Relaxed point defects in YZrO3 (C2)

Each is one defect in a periodic cell, named by the atoms that it adds and removes. Nearby atoms may have rearranged, and its site needn't be the most stable one. Unless it was free, the lattice is the bulk crystal's, which may come from another functional.

One interstitial Pd atom (O48PdY16Zr16, charge +2), loosely relaxed in r2SCAN:
81
Lattice="0 10.2915 0 7.2802 0 -7.337 -7.3758 0 -7.332" pbc="T T T"
O 0.104 8.673 -13.095
O -0.051 1.403 -12.902
O -0.019 5.992 -12.735
Zr 1.712 7.366 -12.683
Y -1.82 7.36 -12.643
Y 0.001 10.092 -11.295
O 2.061 0.93 -11.239
O -1.851 3.505 -11.206
O 1.493 3.503 -11.204
O 1.977 6.053 -11.046
O 1.824 8.66 -10.921
Zr 3.364 4.551 -10.795
Y -0.15 4.968 -10.783
O -2.229 6.126 -10.803
O -1.796 8.792 -10.816
Zr 3.601 9.943 -10.802
Zr -1.818 2.218 -9.454
O -3.478 0.888 -9.373
O -0.168 0.858 -9.389
Y 1.645 2.16 -9.383
O 3.951 5.991 -9.328
O -0.08 6.644 -9.177
Zr -2.065 7.481 -9.224
Y -5.3 2.189 -9.141
Zr 5.241 2.217 -9.101
O -3.452 3.631 -9.13
Y 2.048 7.347 -9.149
O -3.878 8.631 -9.09
O 3.42 3.441 -8.937
O -0.192 3.59 -8.936
O 3.935 8.752 -8.896
Zr -3.995 5.037 -7.75
O -2.214 6.05 -7.667
O -1.646 8.865 -7.622
Y -0.032 0.045 -7.363
O 5.177 0.768 -7.428
O -1.946 1.371 -7.371
O 5.64 3.631 -7.394
Y -0.084 5.162 -7.381
O 5.453 6.477 -7.35
Zr -3.433 10.118 -7.429
O 1.84 1.316 -7.331
O -5.602 3.625 -7.277
Zr 3.95 4.986 -7.331
O 2.077 5.918 -7.318
O -5.472 6.446 -7.339
O 1.608 8.777 -7.332
Zr 3.319 10.118 -7.312
Y -7.359 10.286 -7.329
O -5.24 0.798 -7.246
O -4.033 8.524 -6.081
O 0.082 3.545 -5.808
O 3.812 8.64 -5.784
O 3.346 3.627 -5.732
Y -1.907 7.725 -5.711
Zr -5.329 2.188 -5.565
Y 5.217 2.176 -5.587
O 0.048 6.653 -5.638
Zr 2.08 7.371 -5.636
Pd -2.641 5.238 -5.481
O 3.379 0.881 -5.357
O 0.086 0.818 -5.307
Y -1.76 2.147 -5.259
Zr 1.722 2.195 -5.285
O -3.641 3.182 -5.13
Y 0.041 4.918 -4.012
O 2.074 6.1 -3.986
O 1.752 8.748 -4.023
Zr 3.632 4.74 -3.851
O -1.789 8.511 -3.716
Zr 3.63 9.955 -3.694
O 1.754 3.48 -3.585
O -2.037 0.917 -3.377
Y -0.002 10.103 -3.371
O -1.645 3.585 -3.256
O -0.156 6.032 -2.115
Y 1.74 7.362 -2.14
Zr -1.757 7.398 -1.954
O -0.018 1.432 -1.73
O -0.088 8.696 -1.55
Y 0.037 5.1 -0.043

One interstitial Pd atom (O48PdY16Zr16, charge +4), loosely relaxed in r2SCAN:
81
Lattice="0 10.2915 0 7.2802 0 -7.337 -7.3758 0 -7.332" pbc="T T T"
O 0.304 8.695 -13.17
O 0.035 1.621 -12.968
O 0.058 6.01 -12.655
Zr 1.761 7.319 -12.616
Y -1.651 7.559 -12.602
Y 0.032 10.091 -11.381
O 2.074 0.951 -11.307
O 1.651 3.589 -11.324
O -1.912 3.379 -11.052
Zr 3.39 4.668 -11.083
O 1.832 8.592 -10.926
O -2.164 6.063 -10.831
Y -0.107 4.96 -10.731
Zr -3.702 4.726 -10.632
O -1.434 8.65 -10.526
O -0.202 0.89 -9.471
Y 1.646 2.195 -9.467
O 3.974 6.072 -9.549
O -3.364 0.807 -9.343
Zr -1.795 2.221 -9.309
Y -5.267 2.15 -9.093
O 3.426 3.521 -9.14
O -0.035 6.523 -9.08
Zr -2.012 7.345 -9.146
Y 2.059 7.341 -9.136
O -3.856 8.513 -8.998
O 3.897 8.81 -9.043
O -0.156 3.545 -8.902
O -3.387 3.567 -8.831
O 5.021 1.072 -7.725
Zr 3.302 10.253 -7.695
O 5.688 3.743 -7.642
Zr 3.874 4.888 -7.604
O -1.878 1.349 -7.357
O -2.101 5.895 -7.439
O -1.653 8.767 -7.425
Y -0.015 10.289 -7.392
Y 7.143 0.056 -7.294
O -5.243 0.751 -7.296
O 1.82 1.396 -7.339
O -5.698 3.634 -7.309
Zr -3.965 4.96 -7.29
Y 0.035 5.095 -7.315
Y -7.333 5.179 -7.345
O -5.424 6.443 -7.298
Zr -3.374 10.126 -7.346
O 2.174 6.013 -7.194
O 5.284 6.45 -7.247
O 1.679 8.792 -7.239
O 3.377 3.674 -6.02
O -3.907 8.762 -5.762
Zr -5.252 2.173 -5.661
Y 5.335 2.517 -5.729
O -3.56 3.497 -5.678
O 0.191 3.511 -5.745
Y -2.037 7.408 -5.702
Pd 4.625 0.053 -5.515
O -0.044 6.458 -5.464
Zr 1.877 7.461 -5.527
O 0.046 0.828 -5.375
Zr 1.823 2.103 -5.3
Y -1.743 2.235 -5.323
O -3.747 6.053 -5.278
O 3.659 8.045 -4.962
Y 0.242 4.833 -3.925
O 2.188 6.041 -3.928
O 1.447 8.635 -3.872
Zr -3.678 9.843 -3.884
O -1.811 8.466 -3.777
O 1.942 0.861 -3.607
O 1.971 3.452 -3.564
O -2.173 0.986 -3.459
O -1.747 3.784 -3.531
Zr 3.406 9.701 -3.504
Y -0.132 10.119 -3.409
O -0.2 6.055 -2.078
Y 1.715 7.287 -2.045
Zr -1.918 2.389 -1.937
O -0.042 1.543 -1.824
Zr -1.777 7.509 -1.847
O -0.161 8.763 -1.51

One interstitial Pd atom (O48PdY16Zr16), loosely relaxed in r2SCAN:
81
Lattice="0 10.2915 0 7.2802 0 -7.337 -7.3758 0 -7.332" pbc="T T T"
O 0.066 8.707 -13.12
O -0.041 1.458 -12.955
O -0.031 6.037 -12.757
Y -1.84 7.383 -12.664
Zr 1.664 7.405 -12.672
O 1.436 3.57 -11.394
O 1.882 0.784 -11.34
Y -0.097 10.113 -11.33
O -1.837 3.51 -11.224
O 1.992 6.067 -11.081
O 1.766 8.634 -10.921
Zr 3.561 9.989 -10.877
Zr 3.414 4.564 -10.782
Y -0.144 4.998 -10.811
O -2.182 6.131 -10.842
O -1.882 8.788 -10.81
Zr -1.792 2.246 -9.476
Y 1.735 2.175 -9.523
O -3.449 0.917 -9.381
O -0.157 0.89 -9.416
O 3.943 6.015 -9.308
Y -5.311 2.189 -9.154
Zr 5.141 2.214 -9.232
O -3.451 3.641 -9.19
O -0.092 6.625 -9.185
Zr -2.167 7.432 -9.19
Y 2.031 7.35 -9.163
O -0.146 3.597 -8.995
O -3.907 8.698 -9.022
O 3.923 8.779 -8.963
O 3.386 3.502 -8.787
Zr -4.027 4.977 -7.748
O -2.177 6.083 -7.576
O -1.656 8.862 -7.559
O 5.144 0.816 -7.49
Y -0.034 0.077 -7.385
O -1.918 1.349 -7.353
O 1.84 1.343 -7.387
O 5.647 3.659 -7.406
Y -0.088 5.148 -7.402
O 5.467 6.495 -7.37
O 1.602 8.796 -7.357
Zr 3.308 10.144 -7.366
Zr -3.415 10.164 -7.408
O -5.24 0.799 -7.276
O -5.604 3.637 -7.323
Zr 3.957 4.999 -7.336
O 2.072 5.943 -7.32
O -5.447 6.467 -7.322
O -4.009 8.573 -5.971
O 3.817 8.67 -5.851
O 0.112 3.574 -5.821
O 3.351 3.652 -5.729
O 0.061 6.67 -5.657
Zr 2.094 7.385 -5.665
Y -1.952 7.586 -5.732
Y 5.222 2.217 -5.639
Pd -2.657 4.894 -5.563
Zr -5.223 2.2 -5.489
O 3.376 0.903 -5.38
O 0.062 0.876 -5.323
Zr 1.716 2.234 -5.313
Y -1.849 2.183 -5.199
Y 0.076 4.954 -4.027
O 2.089 6.12 -4
O 1.807 8.753 -4.032
O -3.665 2.493 -3.79
Zr 3.653 4.781 -3.824
O -1.762 8.455 -3.786
Zr 3.645 9.993 -3.713
O 1.772 3.493 -3.595
O -1.953 0.742 -3.358
Y 0.038 10.094 -3.401
O -1.44 3.596 -3.188
O -0.115 6.063 -2.114
Y 1.773 7.377 -2.137
Zr -1.753 7.414 -2.002
O -0.015 1.44 -1.771
O -0.087 8.719 -1.566
Y 0.033 5.113 -0.061
Y 0.013 0.062 -0.032

One interstitial Pd atom (O48PdY16Zr16, charge -2), loosely relaxed in r2SCAN:
81
Lattice="0 10.2915 0 7.2802 0 -7.337 -7.3758 0 -7.332" pbc="T T T"
Y -0.106 0.008 -14.616
O -0.084 8.691 -13.051
O -0.085 1.443 -12.862
O -0.067 5.963 -12.641
Y -1.967 7.244 -12.61
Zr 1.601 7.337 -12.548
O 1.63 3.572 -11.3
Y -0.114 10.087 -11.279
O 1.97 0.916 -11.216
O -1.931 3.466 -11.024
Zr -3.678 9.999 -10.955
O 1.692 8.633 -10.853
Y -0.104 4.961 -10.69
O -2.119 6.098 -10.652
O -1.921 8.747 -10.678
Zr -3.777 4.859 -10.374
O 3.894 6.078 -9.524
Zr -1.816 2.173 -9.382
Y 1.698 2.178 -9.395
O -0.172 0.814 -9.343
O -3.488 0.913 -9.268
O 3.481 3.456 -9.232
Zr 5.184 2.146 -9.113
Y -5.331 2.267 -9.055
O -0.129 6.617 -9.051
Y 2.012 7.308 -9.113
Zr -2.177 7.366 -9.023
O -0.127 3.527 -8.901
O 3.879 8.762 -8.91
O -3.901 8.68 -8.829
O -3.336 3.546 -8.697
Zr 4.002 4.871 -7.732
O 2.039 5.679 -7.614
O 5.7 3.586 -7.541
O 5.172 0.783 -7.377
O 1.8 1.168 -7.381
O 5.403 6.452 -7.415
Zr 3.348 10.093 -7.362
O -1.904 1.279 -7.294
Zr -4.083 4.991 -7.322
Y -0.051 5.117 -7.329
O -2.164 5.935 -7.341
O 1.596 8.709 -7.266
O -1.72 8.765 -7.312
Zr -3.424 10.128 -7.279
Y -0.064 10.22 -7.328
O -5.278 0.783 -7.211
O -5.571 6.552 -7.217
O -5.792 3.561 -7.041
O 3.244 3.256 -6.381
O 0.068 3.544 -5.724
O 3.799 8.696 -5.718
O -4.018 8.785 -5.666
O -3.513 3.489 -5.614
O 0.062 6.608 -5.584
Zr -5.279 2.218 -5.527
Y 5.152 2.282 -5.543
Pd 3.093 5.335 -5.513
Y -2.129 7.311 -5.546
Zr 1.951 7.562 -5.456
Zr 1.743 2.194 -5.36
O 0.077 0.814 -5.324
O 3.383 0.877 -5.273
Y -1.767 2.203 -5.252
O -3.99 6.074 -5.298
Y 0.069 4.963 -3.901
O 1.753 8.803 -3.871
Zr -3.649 4.731 -3.772
O -1.819 8.641 -3.817
Zr -3.696 9.915 -3.753
O 2.047 3.388 -3.671
O 1.988 6.167 -3.682
O -2.093 0.915 -3.438
O -1.672 3.571 -3.357
Y -0.002 10.153 -3.35
Zr -1.765 7.41 -2.094
O -0.188 6.087 -2.036
Y 1.732 7.383 -1.918
O -0.053 1.457 -1.731
O -0.124 8.767 -1.563
Y 0.038 5.127 -0.053

One interstitial Pd atom (O48PdY16Zr16, charge -1, atomic moments summing to 0.6 μB), relaxed in r2SCAN:
81
Lattice="0 10.2915 0 7.2802 0 -7.337 -7.3758 0 -7.332" pbc="T T T"
O 0.077 8.69 -13.125
O -0.033 1.443 -12.952
O -0.014 6.007 -12.759
Zr 1.723 7.321 -12.657
Y -1.816 7.38 -12.671
O 1.408 3.548 -11.373
O 1.909 0.786 -11.348
Y -0.065 10.092 -11.339
O -1.836 3.506 -11.224
O 1.916 6.049 -10.991
O 1.793 8.613 -10.924
Zr 3.572 9.969 -10.892
Zr 3.397 4.585 -10.793
Y -0.155 4.998 -10.786
O -2.178 6.135 -10.843
O -1.873 8.79 -10.815
Zr -1.791 2.245 -9.476
Y 1.746 2.17 -9.523
O -3.446 0.918 -9.375
O -0.146 0.882 -9.422
O 3.936 6.014 -9.302
Y -5.31 2.192 -9.156
Zr 5.153 2.205 -9.225
O -3.439 3.639 -9.183
O -0.118 6.636 -9.152
Zr -2.179 7.442 -9.192
Y 2.012 7.346 -9.141
O -0.16 3.597 -8.977
O -3.919 8.709 -9.03
O 3.922 8.772 -8.961
O 3.389 3.491 -8.775
Zr -4.067 4.998 -7.752
O -2.219 6.107 -7.585
O -1.663 8.876 -7.561
O 5.159 0.799 -7.486
Y -7.342 0.035 -7.357
Y -0.032 0.083 -7.38
O 1.851 1.333 -7.387
O -1.903 1.367 -7.354
O 5.648 3.65 -7.397
Y -0.15 5.145 -7.373
O -5.497 6.49 -7.378
O 5.465 6.491 -7.376
O 1.605 8.801 -7.353
Zr 3.317 10.138 -7.369
Zr -3.411 10.182 -7.391
O -5.236 0.818 -7.274
O -5.626 3.643 -7.331
Zr 3.948 4.989 -7.331
O 2.065 5.931 -7.312
O -4.017 8.639 -5.965
O 3.829 8.656 -5.857
O 0.208 3.556 -5.845
O 3.366 3.638 -5.727
O 0.068 6.719 -5.671
Zr 2.093 7.381 -5.669
Y -1.986 7.585 -5.738
Y 5.237 2.206 -5.635
Pd -2.742 4.972 -5.562
Zr -5.215 2.22 -5.49
O 3.394 0.888 -5.386
O 0.066 0.882 -5.324
Zr 1.739 2.23 -5.307
Y -1.833 2.242 -5.204
Y 0.051 4.948 -4.057
O 2.079 6.114 -4.014
O 1.81 8.761 -4.044
O -3.651 2.535 -3.805
Zr 3.651 4.782 -3.819
O -1.776 8.467 -3.795
Zr 3.653 9.992 -3.706
O 1.79 3.494 -3.591
O -1.96 0.751 -3.367
Y 0.032 10.1 -3.407
O -1.355 3.55 -3.132
Y 1.76 7.38 -2.161
O -0.133 6.066 -2.146
Zr -1.764 7.406 -2.021
O -0.003 1.41 -1.766
O -0.098 8.715 -1.583
Y 0.016 5.118 -0.084

One interstitial Pd atom (O48PdY16Zr16, charge +1, atomic moments summing to 1.8 μB), loosely relaxed in r2SCAN:
81
Lattice="0 10.2915 0 7.2802 0 -7.337 -7.3758 0 -7.332" pbc="T T T"
O 0.085 8.671 -13.124
O -0.041 1.396 -12.918
O -0.037 6.002 -12.748
Zr 1.718 7.314 -12.662
Y -1.824 7.382 -12.661
O 1.966 0.79 -11.354
O 1.373 3.546 -11.351
Y 0.033 10.047 -11.325
O -1.869 3.477 -11.227
O 1.884 6.058 -10.982
O 1.794 8.615 -10.913
Zr 3.598 9.924 -10.887
Zr 3.353 4.605 -10.79
Y -0.181 5.005 -10.78
O -2.245 6.147 -10.81
O -1.857 8.863 -10.836
O -3.424 0.918 -9.456
Y 1.757 2.163 -9.528
O -0.15 0.898 -9.438
Zr -1.783 2.281 -9.404
O 3.924 6.022 -9.311
Y -5.3 2.186 -9.166
Zr 5.181 2.207 -9.228
O -3.439 3.677 -9.165
O -0.128 6.676 -9.156
Zr -2.106 7.504 -9.208
Y 2.013 7.354 -9.125
O -3.922 8.69 -9.069
O -0.192 3.613 -8.955
O 3.925 8.769 -8.933
O 3.405 3.492 -8.813
Zr -4.051 4.989 -7.72
O -2.249 6.142 -7.633
O -1.659 8.891 -7.578
O 5.175 0.786 -7.485
Y -7.326 0.02 -7.356
Y -0.021 0.081 -7.388
O 1.882 1.32 -7.374
O -1.905 1.396 -7.382
O 5.654 3.643 -7.409
Zr 3.945 4.995 -7.36
Y -0.166 5.155 -7.356
O -5.493 6.484 -7.357
O 5.451 6.499 -7.369
Zr 3.335 10.126 -7.352
Zr -3.417 10.186 -7.41
O -5.226 0.822 -7.282
O -5.621 3.633 -7.314
O 2.057 5.928 -7.305
O 1.614 8.795 -7.324
O -4.024 8.651 -5.968
O 0.236 3.554 -5.85
O 3.389 3.632 -5.765
O 3.783 8.657 -5.761
Y 5.28 2.234 -5.694
Zr 2.078 7.337 -5.658
Y -1.994 7.599 -5.741
O 0.069 6.719 -5.646
Zr -5.225 2.239 -5.492
Pd -2.731 5.011 -5.536
O 0.069 0.877 -5.336
O 3.476 0.907 -5.339
Zr 1.742 2.196 -5.324
Y -1.817 2.261 -5.222
Y 0.067 4.932 -4.046
O 1.766 8.75 -4.001
O -3.655 2.605 -3.924
Zr 3.649 4.711 -3.936
O 2.104 6.114 -3.949
O -1.811 8.468 -3.781
Zr 3.506 9.887 -3.721
O 1.847 3.473 -3.627
O -1.983 0.777 -3.386
Y -0.011 10.109 -3.404
O -1.313 3.514 -3.151
O -0.148 6.054 -2.134
Y 1.712 7.384 -2.111
Zr -1.768 7.399 -2.007
O 0.003 1.398 -1.766
O -0.102 8.704 -1.586
Y 0.02 5.114 -0.071

One interstitial Pd atom (O48PdY16Zr16, charge +3, atomic moments summing to 0.6 μB), loosely relaxed in r2SCAN:
81
Lattice="0 10.2915 0 7.2802 0 -7.337 -7.3758 0 -7.332" pbc="T T T"
O 0.129 8.661 -13.09
O -0.113 1.302 -12.803
O 0 5.981 -12.733
Y -1.797 7.389 -12.688
Zr 1.777 7.25 -12.65
O 2.102 0.88 -11.257
Y 0.153 9.966 -11.254
O 1.389 3.489 -11.229
O -1.866 3.326 -11.112
O 1.894 6.006 -10.963
O -2.192 6.117 -10.874
O 1.897 8.593 -10.905
O -1.85 8.932 -10.889
Zr 3.369 4.555 -10.846
Y -0.181 4.978 -10.764
Zr 3.607 9.872 -10.638
O -3.363 0.947 -9.55
O -0.269 0.91 -9.409
Y 1.646 2.147 -9.394
O 3.921 5.942 -9.329
Zr -2.089 7.472 -9.279
Zr 5.292 2.197 -9.156
O -0.122 6.652 -9.186
Y -5.283 2.193 -9.15
Zr -1.836 2.394 -9.15
O -3.469 3.678 -9.093
Y 2.018 7.282 -9.108
O -3.949 8.719 -9.141
O 3.459 3.354 -8.998
O -0.178 3.613 -8.872
O 3.915 8.702 -8.857
Zr -4.026 5.111 -7.721
O -2.249 6.234 -7.664
O -1.673 8.89 -7.656
Zr -3.462 10.038 -7.607
Y -0.029 0.019 -7.36
O 5.212 0.748 -7.447
O 5.665 3.621 -7.423
Zr 3.939 4.985 -7.35
O -5.507 6.542 -7.355
O 5.445 6.48 -7.382
O 1.886 1.29 -7.312
Y -0.209 5.204 -7.312
O 2.063 5.895 -7.305
O 1.61 8.776 -7.326
Zr 3.347 10.104 -7.314
Y -7.31 10.233 -7.326
O -5.175 0.866 -7.201
O -2.056 1.297 -7.24
O -5.649 3.645 -7.244
O -3.968 8.825 -6.016
O 0.332 3.556 -5.838
O 3.406 3.621 -5.764
Y 5.275 2.267 -5.7
Zr 2.066 7.319 -5.68
Y -1.997 7.678 -5.733
O 3.754 8.649 -5.708
O 0.07 6.767 -5.644
Zr -5.462 2.307 -5.529
Pd -2.727 5.222 -5.509
O 0.089 0.867 -5.333
O 3.563 0.914 -5.293
Zr 1.792 2.184 -5.288
Y -1.619 2.421 -5.287
O -3.684 2.843 -4.939
Y 0.052 4.959 -4.056
O 2.1 6.095 -3.994
O 1.693 8.742 -4.007
Zr 3.641 4.72 -3.873
Zr 3.431 9.824 -3.759
O -1.879 8.566 -3.733
O 1.851 3.455 -3.593
O -2.131 0.922 -3.498
Y -0.074 10.111 -3.405
O -1.417 3.512 -3.195
O -0.135 6.024 -2.133
Y 1.703 7.339 -2.149
Zr -1.765 7.334 -2.03
O -0.003 1.381 -1.752
O -0.122 8.689 -1.59
Y 0.032 5.143 -0.072
